Relaxed surfaces of InPb5Cs6Br18 (P-1)

Miller indices refer to the conventional cell with roughly a = 11.6 Å, b = 14.2 Å, c = 16.4 Å, alpha = 71.5°, beta = 87.9°, gamma = 67.9°. A slab's termination, or an adsorbate's site, needn't be the most stable one. Unless it was free, the lattice is the bulk crystal's, which may come from another functional.

A (210) slab (72 Br, 24 Cs, 4 In and 20 Pb atoms), relaxed in r2SCAN with the first 36 atoms held:
120
Lattice="16.5605 0 0 8.0861 25.0497 0 0 0 27.9243" pbc="T T F"
Br 6.332 2.647 11.897
Br 14.297 10.945 11.865
Br 6.224 18.816 11.942
Br 14.668 2.373 11.988
Br 6.391 10.792 12.003
Br 14.874 14.675 12.01
Br 14.491 19.101 12.008
Br 23.295 23.221 12.042
Br 6.903 6.672 12.15
Br 10.259 19.575 12.146
Br 10.591 3.002 12.161
Br 18.624 11.355 12.199
Cs 16.701 21.433 13.893
Cs 16.783 4.668 14.031
Cs 12.458 0.248 14.177
Cs 4.232 8.784 14.239
Cs 8.423 12.965 14.155
Br 12.194 13.089 14.32
Cs 12.419 17.036 14.263
Br 4.688 13.909 14.384
Br 17.555 17.493 14.446
Br 12.797 22.292 14.43
Br 3.852 4.805 14.488
Br 13.049 5.53 14.494
Br 16.799 8.306 14.466
Br 9.435 9.032 14.471
Br 8.576 16.594 14.529
Br 20.379 21.393 14.513
Br 1.094 0.747 14.639
Br 16.686 24.977 14.575
Cs 9.056 5.052 14.72
Cs 8.955 21.85 14.696
Cs 4.864 0.871 14.804
Cs 17.39 13.589 14.782
Cs 13.065 9.169 14.928
Cs 21.233 17.453 15.066
Br 8.802 1.231 8.413
Br 5.101 4.508 8.54
Br 16.411 9.588 8.529
Br 20.757 13.213 8.534
Br 16.218 0.706 8.633
Br 12.718 4.443 8.602
Br 8.78 8.712 8.578
Br 16.256 17.116 8.594
Br 8.685 17.688 8.637
Br 12.615 20.723 8.55
Br 21.521 21.028 8.579
Cs 7.67 12.16 8.733
Cs 16.398 20.912 8.775
Cs 16.597 4.535 8.874
Br 13.174 13.177 8.886
Cs 5.11 0.893 9.037
Cs 12.619 17.16 9.013
Cs 12.482 0.874 9.095
Cs 12.748 9.123 9.096
Cs 21.29 17.134 9.084
Cs 16.991 13.129 9.231
Cs 8.732 4.76 9.331
Cs 8.535 21.266 9.262
Br 10.775 23.729 10.771
Br 2.415 7.101 11.007
Br 6.887 14.778 11.034
Br 18.658 19.36 11.035
Br 14.856 23.201 10.952
Br 2.267 2.883 11.131
Br 15.008 6.778 11.133
Br 19.028 23.388 11.112
Br 10.576 11.459 11.191
In 8.699 0.627 11.341
Pb 4.559 4.838 11.289
Pb 16.895 9.039 11.278
Pb 0.38 0.527 11.355
Pb 8.644 8.868 11.449
Br 19.049 15.36 11.374
Pb 16.747 17.192 11.446
Pb 21.018 21.314 11.373
Pb 12.607 21.419 11.354
Pb 12.796 4.738 11.498
Br 10.951 7.031 11.46
Pb 4.408 13.08 11.504
In 12.748 13.066 11.489
Br 11.048 15.144 11.457
Pb 8.564 17.209 11.489
Br 11.058 2.576 16.537
Br 10.951 19.437 16.543
Br 14.789 15.52 16.579
Br 23.043 24.068 16.629
Br 19.155 10.87 16.678
Br 15.205 11.405 16.724
Br 6.875 19.753 16.744
Br 15.013 19.912 16.72
Br 6.899 3.035 16.798
Br 6.419 7.061 16.888
Br 6.909 11.063 16.879
Pb 12.893 13.31 17.121
In 0.564 0.642 17.166
Pb 4.513 4.725 17.208
Pb 12.919 4.828 17.248
Pb 16.93 8.995 17.185
Pb 8.916 9.052 17.213
Pb 8.713 17.42 17.248
Pb 17.03 17.505 17.226
Pb 12.861 21.632 17.183
Pb 21.046 21.592 17.241
Pb 8.794 0.599 17.268
In 4.656 13.429 17.375
Br 10.75 15.218 17.433
Br 18.87 23.517 17.549
Br 11.094 10.907 17.599
Br 18.851 15.364 17.559
Br 2.78 2.219 17.676
Br 15.587 2.6 17.727
Br 10.689 6.477 17.657
Br 14.605 7.19 17.742
Br 2.456 6.896 17.793
Br 6.477 15.72 17.787
Br 19.342 19.314 17.765
Br 14.422 24.085 17.753
Br 9.919 23.661 18.063
Cs 4.676 9.363 19.048

A (210) slab (72 Br, 24 Cs, 4 In and 20 Pb atoms), relaxed in r2SCAN with the first 60 atoms held:
120
Lattice="16.5605 0 0 8.0861 25.0497 0 0 0 26.3682" pbc="T T F"
Br 10.948 2.107 11.057
Br 6.109 6.79 11.106
Br 18.981 10.459 11.095
Br 10.839 18.937 11.11
Br 14.364 15.29 11.214
Br 6.608 19.411 11.248
Br 22.784 23.836 11.245
Br 6.621 2.67 11.252
Br 14.904 11.088 11.268
Br 14.874 19.695 11.314
Br 15.276 2.517 11.391
Br 6.68 10.814 11.359
In 0.275 0.375 11.697
Pb 8.556 0.375 11.697
Pb 4.355 4.546 11.674
Pb 12.652 4.478 11.737
Pb 8.503 8.648 11.698
Pb 16.762 8.712 11.661
In 4.319 12.9 11.697
Pb 12.599 12.9 11.697
Pb 8.435 17.087 11.733
Pb 16.694 17.152 11.695
Pb 12.546 21.321 11.657
Pb 20.842 21.253 11.72
Br 18.518 14.985 12.035
Br 9.922 23.282 12.003
Br 2.413 1.963 12.148
Br 10.323 6.104 12.08
Br 18.59 6.388 12.146
Br 10.294 14.711 12.126
Br 18.576 23.129 12.141
Br 10.834 10.509 12.18
Br 14.359 6.862 12.283
Br 6.216 15.34 12.299
Br 19.089 19.009 12.287
Br 14.249 23.693 12.337
Cs 4.24 8.72 14.031
Cs 12.408 17.005 14.169
Cs 12.522 0.253 14.293
Cs 8.083 12.585 14.315
Cs 16.518 4.324 14.401
Cs 16.417 21.122 14.377
Br 16.293 0.377 14.458
Br 8.787 1.197 14.522
Br 5.094 4.781 14.584
Br 16.897 9.58 14.568
Br 16.038 17.142 14.626
Br 8.674 17.868 14.631
Br 12.424 20.644 14.603
Br 21.621 21.369 14.609
Br 12.676 3.882 14.667
Br 7.918 8.681 14.651
Br 4.225 12.265 14.713
Cs 13.054 9.138 14.834
Br 13.279 13.085 14.777
Cs 4.929 0.877 14.92
Cs 17.05 13.209 14.942
Cs 21.241 17.39 14.858
Cs 8.69 21.506 15.066
Cs 8.772 4.741 15.204
Br 4.364 13.457 8.643
Br 16.625 8.205 8.749
Br 16.603 24.812 8.707
Br 3.751 4.482 8.794
Br 12.771 5.025 8.841
Cs 3.799 8.2 8.809
Br 9.059 8.449 8.837
Br 8.322 16.646 8.796
Br 17.24 17.204 8.825
Br 20.471 21.228 8.782
Br 12.413 21.882 8.782
Cs 20.28 24.829 8.819
Br 11.929 12.826 8.886
Cs 11.964 16.463 8.863
Cs 16.867 21.214 8.934
Br 0.753 0.363 9.048
Cs 16.695 4.669 9.068
Cs 8.885 4.735 9.182
Cs 8.141 13.095 9.164
Cs 17.255 13.237 9.247
Cs 8.698 21.503 9.187
Cs 4.467 0.38 9.441
Cs 12.671 8.679 9.476
Cs 20.888 16.968 9.535
Br 18.85 23.295 16.641
Br 2.339 2.783 16.721
Br 15.038 6.739 16.669
Br 10.603 11.331 16.747
Br 6.665 14.935 16.68
Br 18.685 19.302 16.747
Br 14.754 23.278 16.69
Br 2.524 7.148 16.8
Br 10.964 7.026 16.877
Br 19.096 15.336 16.917
Br 10.793 23.729 16.864
Pb 0.422 0.569 17.313
Pb 16.972 8.883 17.34
In 12.772 13.006 17.333
Pb 20.843 21.459 17.345
Pb 4.579 4.75 17.402
Pb 12.785 4.683 17.429
Pb 8.606 8.906 17.409
Pb 4.426 12.986 17.422
Pb 16.758 17.195 17.381
Pb 8.519 17.264 17.444
Pb 12.709 21.399 17.367
Br 14.923 2.59 17.533
In 8.739 0.496 17.619
Br 6.46 10.844 17.628
Br 14.634 19.196 17.614
Br 23.061 23.397 17.585
Br 6.428 2.67 17.66
Br 6.336 18.972 17.706
Br 10.632 2.907 17.843
Br 18.549 11.339 17.849
Br 14.94 14.588 17.784
Br 11.16 14.912 17.841
Br 10.306 19.502 17.806
Br 6.848 6.642 17.864
Br 14.031 10.95 18.183

A (011) slab (36 Br, 12 Cs, 2 In and 10 Pb atoms), relaxed in r2SCAN with the first 30 atoms held:
60
Lattice="11.6914 0 0 5.1538 17.5572 0 0 0 26.0758" pbc="T T F"
Br 5.818 6.393 11.314
Br 0.243 0.328 11.456
Br 10.958 5.606 11.609
Br 10.477 17.406 11.609
Cs 8.89 2.456 11.681
Cs 3.056 2.736 11.672
Cs 2.723 8.432 11.678
Cs 8.793 8.641 11.699
Br 4.861 11.443 11.662
Cs 8.358 14.375 11.727
Cs 14.542 14.579 11.711
Br 11.501 12.398 11.844
Br 6.267 3.08 14.113
Br 2.562 5.413 14.106
Br 11.824 9.037 14.19
Br 8.241 11.227 14.237
Br 5.772 14.658 14.245
Br 13.747 17.066 14.204
Pb 5.739 0.145 14.6
In 11.585 0.145 14.6
Pb 5.471 5.936 14.558
Pb 11.318 6.011 14.602
Pb 5.315 11.836 14.598
Pb 11.161 11.911 14.642
Br 2.885 0.781 14.995
Br 10.861 3.189 14.955
Br 8.391 6.62 14.963
Br 4.808 8.809 15.01
Br 14.07 12.434 15.094
Br 10.365 14.767 15.087
Br 5.737 4.087 7.95
Br 4.605 8.459 8.068
Br 8.377 7.165 8.291
Br 2.862 0.86 8.461
Br 10.86 2.982 8.535
Br 10.323 14.768 8.526
Br 14.095 12.389 8.639
Pb 11.736 0.177 8.698
In 5.978 6.44 8.733
Pb 10.894 17.454 8.804
Pb 11.517 5.831 8.854
Pb 5.355 11.814 8.9
Pb 11.282 11.806 9.051
Br 5.694 14.598 9.2
Br 13.796 17.207 9.266
Br 2.49 5.508 9.411
Br 11.695 8.955 9.402
Br 8.236 11.411 9.481
Cs 8.204 3.232 17.216
Cs 2.096 3.327 17.24
Cs 13.777 9.299 17.237
Br 5.228 5.473 17.337
Cs 8.066 9.329 17.255
Cs 7.596 15.336 17.268
Cs 13.774 15.277 17.261
Br 6.078 0.344 17.505
Br 11.644 6.302 17.487
Br 5.661 12.083 17.496
Br 10.943 11.483 17.578
Br 11.365 0.126 17.687

A (01-2) slab (72 Br, 24 Cs, 4 In and 20 Pb atoms), relaxed in r2SCAN with the first 36 atoms held:
120
Lattice="11.6914 0 0 0.213 35.4145 0 0 0 27.9612" pbc="T T F"
Br 6.603 32.702 11.793
Br 0.824 26.566 11.855
Br 0.683 3.01 11.966
Br 6.421 9.233 12.006
Br 0.734 14.761 11.95
Br 8.99 0.551 12.124
Br 8.893 12.221 12.074
Br 9.155 24.014 12.135
Br 8.994 5.582 12.204
Br 9.129 17.256 12.164
Br 6.56 20.506 12.155
Br 9.245 29.159 12.217
Cs 3.559 32.46 13.919
Cs 3.327 8.852 14.042
Cs 3.417 20.607 14.132
Br 5.595 12.244 14.199
Cs 9.416 32.466 14.199
Cs 9.396 8.829 14.251
Cs 9.601 20.621 14.337
Br 5.412 5.517 14.392
Br 0.831 18.087 14.394
Br 0.85 23.29 14.409
Br 5.481 0.445 14.481
Br 0.666 11.407 14.539
Br 5.424 17.244 14.497
Br 0.936 30.023 14.523
Br 0.736 6.336 14.627
Br 5.51 23.977 14.61
Br 5.53 29.18 14.625
Cs 8.45 26.646 14.683
Cs 8.443 3.023 14.768
Cs 8.636 14.801 14.82
Br 0.765 35.023 14.821
Cs 2.943 26.66 14.887
Cs 2.821 3.001 14.977
Cs 2.802 14.807 15.1
Br 6.776 29.749 8.373
Br 6.114 5.917 8.483
Br 11.594 24.072 8.512
Br 0.05 5.301 8.649
Br 0.275 12.426 8.62
Br 11.629 17.371 8.551
Br 11.568 29.227 8.59
Br 6.89 35.263 8.571
Br 11.463 0.439 8.685
Br 6.706 17.951 8.676
Br 6.768 23.142 8.673
Cs 4.394 32.472 8.709
Cs 4.089 20.614 8.752
Cs 3.77 8.914 8.903
Br 6.454 11.658 8.944
Cs 9.292 20.509 8.955
Cs 2.973 26.719 9.036
Cs 9.22 32.317 9.012
Cs 2.956 3.126 9.113
Cs 2.966 14.815 9.132
Cs 8.908 3.056 9.251
Cs 9.15 14.782 9.31
Cs 9.035 26.72 9.324
Br 3.252 29.911 10.834
Br 3.309 23.306 10.885
Br 3.369 35.172 10.895
Br 3.324 18 10.983
Br 0.261 8.921 11.108
Br 3.178 6.268 11.211
Br 5.913 26.424 11.203
Br 5.831 3.184 11.334
Pb 6.156 6.024 11.324
Br 3.407 11.619 11.252
Br 5.938 14.537 11.317
Br 0.197 20.681 11.309
Pb 0.343 23.698 11.308
Pb 0.202 0.114 11.424
Pb 6.141 0.123 11.411
Pb 0.188 5.926 11.405
Pb 0.315 11.833 11.386
Pb 0.371 29.526 11.409
In 6.284 29.524 11.37
Br 11.842 32.547 11.413
In 6.245 11.853 11.532
Pb 0.371 17.686 11.484
Pb 6.26 23.602 11.471
Pb 6.273 17.673 11.554
Br 6.032 8.85 16.378
Br 8.96 11.592 16.532
Br 8.977 35.206 16.508
Br 8.914 6.045 16.611
Br 8.803 17.979 16.576
Br 8.946 29.853 16.656
Br 5.784 32.515 16.714
Br 8.92 23.353 16.789
Br 11.51 26.874 16.763
Br 11.519 14.647 17.019
Pb 5.938 5.9 17.147
Pb 6.047 11.684 17.052
Pb 0.274 23.714 17.133
Br 5.728 20.671 17.191
Pb 0.24 29.6 17.218
Pb 6.293 35.385 17.203
In 0.426 0.14 17.338
Pb 0.181 11.795 17.288
Pb 5.875 17.581 17.27
Pb 5.988 29.59 17.327
Pb 0.161 6.014 17.364
In 0.21 17.677 17.429
Pb 5.887 23.75 17.362
Br 11.219 2.518 17.452
Br 6.135 2.993 17.515
Br 3.138 11.922 17.482
Br 6.233 14.655 17.49
Br 0.405 20.928 17.567
Br 3.042 5.567 17.749
Br 6.425 26.606 17.677
Br 0.16 8.748 17.774
Br 3.093 17.25 17.811
Br 3.056 24.295 17.846
Br 3.054 29.079 17.836
Br 2.874 0.623 17.916
Br 11.707 33.496 18.593
Cs 8.879 20.52 18.973

A (101) slab (72 Br, 24 Cs, 4 In and 20 Pb atoms), relaxed in r2SCAN with the first 59 atoms held:
120
Lattice="14.3343 0 0 0.5325 20.0382 0 0 0 32.7765" pbc="T T F"
Br 13.189 2.181 12.68
Br 3.041 5.174 12.693
Br 8.724 8.922 12.689
Br 8.132 18.42 12.689
Br 12.85 11.802 12.763
Br 4.097 15.4 12.775
Cs 9.312 1.839 13.867
Cs 14.543 15.077 13.905
Cs 4.901 8.312 13.957
Br 7.166 5.397 14.322
Br 12.626 7.881 14.28
Br 7.499 14.389 14.332
In 4.788 3.305 14.415
Pb 9.726 6.654 14.383
Pb 14.597 9.951 14.4
In 5.054 13.324 14.415
Pb 9.846 16.698 14.43
Pb 14.717 19.995 14.447
Br 2.411 1.213 14.509
Br 2.61 12.259 14.499
Br 11.817 18.768 14.55
Cs 9.9 11.572 14.925
Cs 5.208 18.337 14.873
Cs 0.264 4.772 14.963
Br 6.535 1.436 16.137
Br 1.976 8.228 16.142
Br 6.012 11.248 16.055
Br 11.593 14.847 16.067
Br 1.385 17.726 16.141
Br 10.721 4.43 16.151
Br 4.524 14.783 16.626
Br 9.031 8.25 16.852
Br 13.288 11.01 16.863
Br 13.558 1.539 17.023
Br 3.512 4.485 17.042
Br 8.603 17.674 16.977
Cs 7.275 4.778 17.989
Cs 2.66 11.48 18.14
Cs 12.309 18.196 18.188
Br 4.835 18.704 18.508
Br 14.034 5.441 18.585
Pb 7.315 9.967 18.633
Br 9.403 12.069 18.588
Pb 12.175 13.321 18.597
Pb 2.7 16.638 18.601
Pb 7.582 19.986 18.633
Pb 11.931 3.297 18.665
Pb 2.455 6.614 18.669
Br 5.228 7.866 18.678
Br 0.597 14.494 18.682
Br 9.796 1.231 18.758
Cs 2.322 1.738 19.079
Cs 11.97 8.455 19.127
Cs 7.356 15.157 19.277
Br 11.118 15.45 20.224
Br 1.073 18.395 20.243
Br 6.028 2.26 20.289
Br 1.343 8.925 20.403
Br 5.6 11.684 20.414
Br 9.028 7.822 8.83
Br 13.635 10.968 8.826
Br 4.476 14.449 8.81
Br 9.163 17.608 8.834
Br 13.724 1.045 8.868
Br 3.971 4.271 8.868
Br 14.235 5.193 9.987
Pb 12.233 3.033 10.122
Br 9.596 11.96 10.111
Br 5.014 18.498 10.124
Pb 7.755 19.714 10.132
Pb 2.614 6.343 10.161
Pb 7.627 9.745 10.182
Cs 2.615 11.646 10.194
Pb 12.345 13.021 10.209
Pb 3.037 16.36 10.225
Br 9.726 1.33 10.3
Br 0.54 14.675 10.311
Cs 7.168 4.973 10.448
Br 5.148 8.086 10.358
Cs 12.342 18.362 10.378
Cs 12.181 8.232 10.675
Cs 7.532 15.041 10.693
Cs 2.432 1.63 10.828
Br 6.015 1.885 11.939
Br 10.484 5.086 11.998
Br 1.473 8.785 11.98
Br 11.116 15.39 12.082
Br 1.222 18.347 12.149
Br 5.658 11.853 12.277
Br 10.089 5.39 20.168
Br 3.939 15.348 20.934
Br 8.416 18.371 20.939
Br 12.825 11.625 20.964
Br 13.212 2.059 21.07
Br 3.193 5.103 21.125
Br 8.471 8.644 21.054
Cs 4.694 8.444 22.346
Cs 14.464 14.982 22.305
Cs 9.754 1.128 22.402
Cs 14.197 5.206 22.549
In 9.637 6.374 22.527
Br 2.9 1.351 22.709
Cs 9.611 11.766 22.655
Pb 5.124 3.079 22.849
Cs 5.424 18.186 22.849
Pb 14.589 9.852 22.889
Pb 5.117 13.029 22.939
Br 7.429 14.701 22.878
Pb 0.743 19.581 22.863
Br 11.525 8.079 22.997
Br 2.204 11.822 23.039
Br 12.568 18.348 22.981
Br 7.27 5.917 23.346
In 10.17 16.323 23.349
Br 10.776 4.462 23.857
Br 2.077 17.523 24.142
Br 6.621 1.159 24.182
Br 1.651 7.834 24.258
Br 6.416 10.977 24.28
Br 11.644 14.144 24.281

A (001) slab (36 Br, 12 Cs, 2 In and 10 Pb atoms), relaxed in r2SCAN with the first 27 atoms held:
60
Lattice="11.6914 0 0 5.5441 13.2187 0 0 0 32.2065" pbc="T T F"
Br 11.399 10.437 12.847
Br 3.372 0.729 13.507
Pb 6.308 0.017 13.818
Pb 0.463 0.09 13.771
Br 11.529 6.124 13.902
Br 6.601 7.025 13.967
Br 14.779 12.639 14.199
Br 6.668 2.872 14.803
Cs 15.33 9.209 15.366
Cs 9.261 9.097 15.544
Br 11.808 2.781 15.638
Br 3.136 5.204 15.816
Br 6.67 11.612 16.133
Pb 6.236 5.317 16.42
In 12.082 5.317 16.42
Br 11.346 12.242 16.706
Br 9.336 5.431 17.023
Br 12.355 7.853 17.201
Cs 3.211 1.538 17.296
Cs 8.833 1.425 17.473
Br 5.804 7.762 18.036
Br 14.928 11.214 18.64
Br 5.871 3.61 18.872
Br 12.634 4.51 18.937
Pb 6.164 10.618 19.021
Pb 12.009 10.544 19.068
Br 9.1 9.906 19.332
Br 9.282 1.697 8.117
In 6.073 2.694 8.546
Pb 11.92 2.686 8.595
Br 12.144 9.842 8.937
Br 3.14 2.009 9.065
Br 11.74 5.27 9.722
Cs 9.318 11.883 10.277
Br 5.808 5.123 10.415
Cs 14.711 11.923 10.428
Br 8.878 8.033 10.628
Br 6.594 1.109 11.02
Pb 11.836 8.102 11.083
Br 11.52 1.715 11.233
Pb 6.032 7.852 11.311
Br 14.779 8.136 11.843
Br 6.213 10.966 12.041
Cs 8.899 4.194 12.164
Cs 2.744 4.171 12.266
Br 0.899 0.209 19.774
Br 11.728 13.025 20.518
Cs 9.87 6.536 20.706
Br 9.371 2.673 20.85
Cs 3.434 6.626 21.107
Pb 6.512 2.977 21.619
Br 12.556 9.227 21.559
Br 5.793 9.778 21.728
Pb 12.32 2.764 21.848
Br 3.603 2.695 22.088
Cs 14.97 12.269 22.157
Br 6.715 5.634 22.303
Cs 8.61 12.178 22.404
Br 12.225 5.271 23.088
Br 11.996 0.893 23.918

A (11-1) slab (72 Br, 24 Cs, 4 In and 20 Pb atoms), relaxed in r2SCAN with the first 52 atoms held:
120
Lattice="14.5782 0 0 -0.2732 20.4936 0 0 0 32.034" pbc="T T F"
Br 8.83 18.695 12.412
Br 0.001 5.086 13.358
Br 9.583 11.888 13.383
Br 4.679 18.655 13.438
Cs 12.199 18.299 13.648
Cs 2.559 11.506 13.803
Pb 12.129 3.445 13.936
Cs 7.501 4.732 13.925
Pb 7.183 10.24 13.935
Pb 12.02 13.628 13.919
Cs 6.865 15.748 13.945
Pb 2.237 17.035 13.934
Pb 7.047 20.487 13.935
Pb 2.347 6.852 13.95
Cs 11.807 8.975 14.067
Cs 2.168 2.181 14.222
Br 9.687 1.825 14.432
Br 4.784 8.592 14.487
Br 14.366 15.395 14.512
Br 5.536 1.785 15.457
Br 0.571 8.691 15.543
Br 10.136 15.386 15.527
Br 11.089 5.72 15.582
Br 1.074 19.289 15.557
Br 5.979 12.542 15.734
Br 13.365 2.303 16.303
Br 3.019 5.329 16.3
Br 8.578 9.041 16.318
Br 7.627 18.863 16.416
Br 12.707 11.984 16.451
Br 3.753 15.683 16.491
Br 11.699 18.774 17.329
Br 2.534 12.207 17.485
Br 7.473 5.15 17.61
Cs 9.334 12.363 17.817
Cs 4.298 19.317 17.791
Cs 14.353 5.52 17.896
Pb 9.489 17.056 17.92
In 4.855 3.407 17.99
Pb 9.739 6.833 18.023
In 4.718 13.653 17.99
Pb 14.276 20.474 17.957
Cs 9.935 1.293 18.085
Pb -0.052 10.25 18.06
Cs 5.138 7.99 18.19
Cs 0.102 14.944 18.164
Br 2.237 1.663 18.37
Br 6.902 15.1 18.495
Br 12.316 8.533 18.652
Br 5.683 11.624 19.489
Br 11.307 15.323 19.529
Br 1.809 8.444 19.564
Br 3.448 5.586 8.281
Br 3.075 16.021 8.429
Br 7.837 19.51 8.383
Br 12.583 12.364 8.538
Br 13.1 2.268 8.56
Br 8.61 9.13 8.96
Br 7.69 5.517 9.286
Br 1.997 11.964 9.452
In 9.292 17.409 9.509
Pb 4.836 3.675 9.83
Cs 0.216 5.215 9.794
Pb 14.22 10.458 9.769
Pb 4.416 13.991 9.753
Br 12.092 18.881 9.784
Pb 14.472 0.243 9.869
Cs 9.232 12.732 9.908
Cs 4.697 18.973 9.899
Cs 5.051 8.278 10.109
Cs -0.056 15.083 10.076
Br 11.98 7.897 10.179
Cs 10.024 1.273 10.32
In 9.51 7.07 10.275
Br 6.721 15.586 10.276
Br 2.576 2.052 10.36
Br 1.601 8.438 11.423
Br 6.609 1.681 11.544
Br 10.528 4.818 11.51
Br 5.896 11.515 11.593
Br 1.072 18.233 11.631
Br 11.286 15.215 11.672
Br 4.331 5.153 12.197
Br 13.756 11.631 12.314
Br 3.312 14.695 12.268
Br 13.535 1.159 12.403
Br 8.52 7.866 12.592
Br 11.037 4.508 19.549
Br 1.06 18.211 19.521
Br 6.631 1.373 19.706
Br 3.538 14.735 20.158
Br 13.332 1.236 20.328
Br 8.375 8.196 20.332
Br 13.689 11.902 20.368
Br 8.818 18.578 20.366
Br 3.99 5.186 20.535
Br 9.443 12.218 21.513
Br 4.73 18.653 21.501
Cs 7.469 4.72 21.575
Br 0.011 5.141 21.583
Cs 12.203 18.523 21.735
Cs 2.375 2.107 21.895
Cs 2.423 11.702 21.872
Pb 6.879 10.675 21.995
Pb 11.815 14.009 22.027
Cs 7.071 15.651 22.011
Pb 2.123 17.368 22.023
Pb 11.973 3.689 22.095
Pb 2.17 7.132 22.093
Cs 11.73 8.978 22.112
Pb 7.217 0.173 22.151
Br 9.736 1.749 22.23
Br -0.184 15.447 22.172
Br 4.691 8.804 22.327
Br 10.57 5.762 23.329
Br 0.873 19.43 23.348
Br 0.495 9.07 23.391
Br 5.669 2.095 23.468
Br 5.628 12.663 23.479
Br 10.381 15.904 23.491

A (-212) slab (108 Br, 36 Cs, 6 In and 30 Pb atoms), relaxed in r2SCAN with the first 60 atoms held:
180
Lattice="20.4954 0 0 0.2085 28.3952 0 0 0 28.6001" pbc="T T F"
Br 8.617 1.83 12.429
Br 8.577 7.522 12.354
Br 8.034 15.134 12.367
Br 15.433 3.003 12.496
Br 15.458 11.276 12.532
Br 1.905 12.539 12.507
Br 2 20.694 12.484
Br 8.713 21.936 12.548
Br 15.02 24.471 12.497
Br 1.126 5.622 12.582
Br 15.445 17.461 12.595
Br 1.625 26.827 12.672
Br 1.736 16.612 13.5
Br 15.38 7.243 13.593
Br 8.51 26.014 13.621
Cs 11.646 23.773 13.926
Cs 18.377 4.716 14.016
Br 4.573 7.389 14.122
Cs 4.84 14.08 14.085
Cs 15.035 28.046 14.107
Cs 1.369 9.285 14.184
Cs 8.258 18.647 14.166
In 0 0 14.3
In 10.248 0 14.3
Br 2.042 1.768 14.331
Pb 3.414 4.732 14.296
Pb 13.727 4.731 14.327
Pb 6.911 9.401 14.257
Pb 17.137 9.547 14.301
Br 9.134 11.445 14.347
Pb 0.104 14.198 14.3
Pb 10.352 14.198 14.3
Br 11.57 16.95 14.253
Pb 3.567 18.848 14.299
Pb 13.793 18.994 14.343
Pb 6.977 23.665 14.273
Pb 17.29 23.663 14.304
Br 18.662 26.628 14.269
Cs 12.446 9.748 14.434
Cs 19.335 19.11 14.416
Cs 5.669 0.349 14.493
Cs 15.864 14.315 14.515
Br 16.131 21.007 14.478
Cs 2.327 23.679 14.584
Cs 9.058 4.622 14.674
Br 12.194 2.381 14.98
Br 5.324 21.152 15.008
Br 18.968 11.783 15.1
Br 19.079 1.568 15.928
Br 5.259 10.934 16.005
Br 19.578 22.773 16.018
Br 5.684 3.924 16.103
Br 11.991 6.46 16.052
Br 18.704 7.701 16.116
Br 18.799 15.856 16.093
Br 5.245 17.119 16.068
Br 5.271 25.392 16.104
Br 12.67 13.261 16.233
Br 12.127 20.873 16.246
Br 12.087 26.565 16.171
Br 7.728 15.254 8.253
Br 15.216 18.179 8.528
Br 8.984 0.697 8.605
Br 14.776 3.448 8.598
Br 8.272 8.824 8.626
Br 1.14 12.917 8.576
Br 2.15 19.466 8.622
Br 7.987 22.582 8.64
Br 2.2 5.425 8.744
Br 15.837 10.054 8.698
Br 1.401 27.796 8.736
Br 16.256 24.14 8.804
In 17.315 16.502 9.115
Br 8.412 4.774 9.305
Br 1.811 23.766 9.552
Br 15.388 14.171 9.702
Pb 10.048 7.14 10.004
Cs 1.114 16.279 9.982
Cs 4.833 21.473 9.961
Pb 14.181 25.625 10.029
Pb 7.126 2.238 10.061
Pb 16.837 2.418 10.101
Cs 14.943 6.835 10.086
Pb 0.316 6.854 10.143
Pb 13.998 11.674 10.065
Pb 3.273 11.923 10.111
Pb 0.356 21.034 10.119
Pb 10.056 21.342 10.085
Br 11.57 23.753 10.089
Cs 8.512 25.92 10.091
Cs 18.528 11.969 10.215
Pb 3.195 26.247 10.233
Br 18.295 5.009 10.252
Cs 5.422 7.142 10.329
In 6.931 16.394 10.344
Br 8.92 18.218 10.329
Cs 11.814 2.1 10.416
Br 2.214 9.149 10.439
Br 4.669 14.802 10.418
Cs 19.101 25.968 10.351
Br 15.951 27.954 10.412
Cs 8.931 11.764 10.536
Cs 12.601 16.754 10.51
Cs 2.083 2.314 10.62
Br 12.013 9.383 10.745
Br 19.051 18.871 10.718
Cs 15.908 20.959 10.684
Br 5.374 28.317 10.697
Br 5.434 18.183 11.532
Br 5.709 10.847 11.866
Br 12.203 27.203 11.895
Br 5.087 3.854 11.998
Br 11.977 5.35 11.979
Br 11.964 13.375 11.965
Br 12.459 20.297 11.98
Br 18.755 14.949 12.113
Br 19 22.747 12.076
Br 5.065 24.386 12.06
Br 19.394 1.271 12.212
Br 18.827 8.798 12.153
Br 1.877 19.598 16.447
Br 1.31 27.124 16.388
Br 15.639 4.009 16.54
Br 1.704 5.648 16.524
Br 1.949 13.446 16.487
Br 8.245 8.098 16.62
Br 8.74 15.02 16.635
Br 8.727 23.045 16.621
Br 15.617 24.541 16.602
Br 8.501 1.193 16.705
Br 14.995 17.548 16.734
Br 15.269 10.212 17.068
Br 15.33 0.078 17.904
Cs 4.796 7.436 17.917
Br 1.653 9.524 17.882
Br 8.691 19.012 17.855
Cs 18.621 26.082 17.98
Cs 8.103 11.642 18.09
Cs 11.773 16.631 18.065
Br 4.753 0.441 18.188
Cs 1.603 2.427 18.249
Br 16.035 13.593 18.182
Br 18.49 19.247 18.161
Cs 8.89 26.296 18.184
Br 11.784 10.178 18.271
In 13.773 12.001 18.256
Cs 15.282 21.254 18.271
Br 2.409 23.386 18.348
Pb 17.509 2.148 18.367
Cs 2.176 16.426 18.385
Cs 12.192 2.475 18.509
Br 9.134 4.642 18.511
Pb 10.648 7.053 18.515
Pb 20.348 7.361 18.481
Pb 17.431 16.473 18.489
Pb 6.706 16.721 18.535
Pb 20.388 21.541 18.457
Cs 5.761 21.561 18.514
Pb 3.867 25.978 18.499
Pb 13.578 26.157 18.539
Pb 6.523 2.77 18.571
Cs 15.871 6.922 18.639
Cs 19.59 12.116 18.619
Pb 10.656 21.255 18.596
Br 5.316 14.224 18.898
Br 18.893 4.629 19.048
Br 12.292 23.621 19.295
In 3.389 11.893 19.485
Br 4.448 4.255 19.796
Br 19.303 0.599 19.864
Br 4.867 18.341 19.902
Br 18.504 22.97 19.856
Br 12.717 5.813 19.96
Br 18.554 8.929 19.978
Br 19.564 15.478 20.024
Br 12.432 19.572 19.974
Br 5.928 24.947 20.002
Br 11.72 27.699 19.995
Br 5.488 10.216 20.072
Br 12.976 13.141 20.347
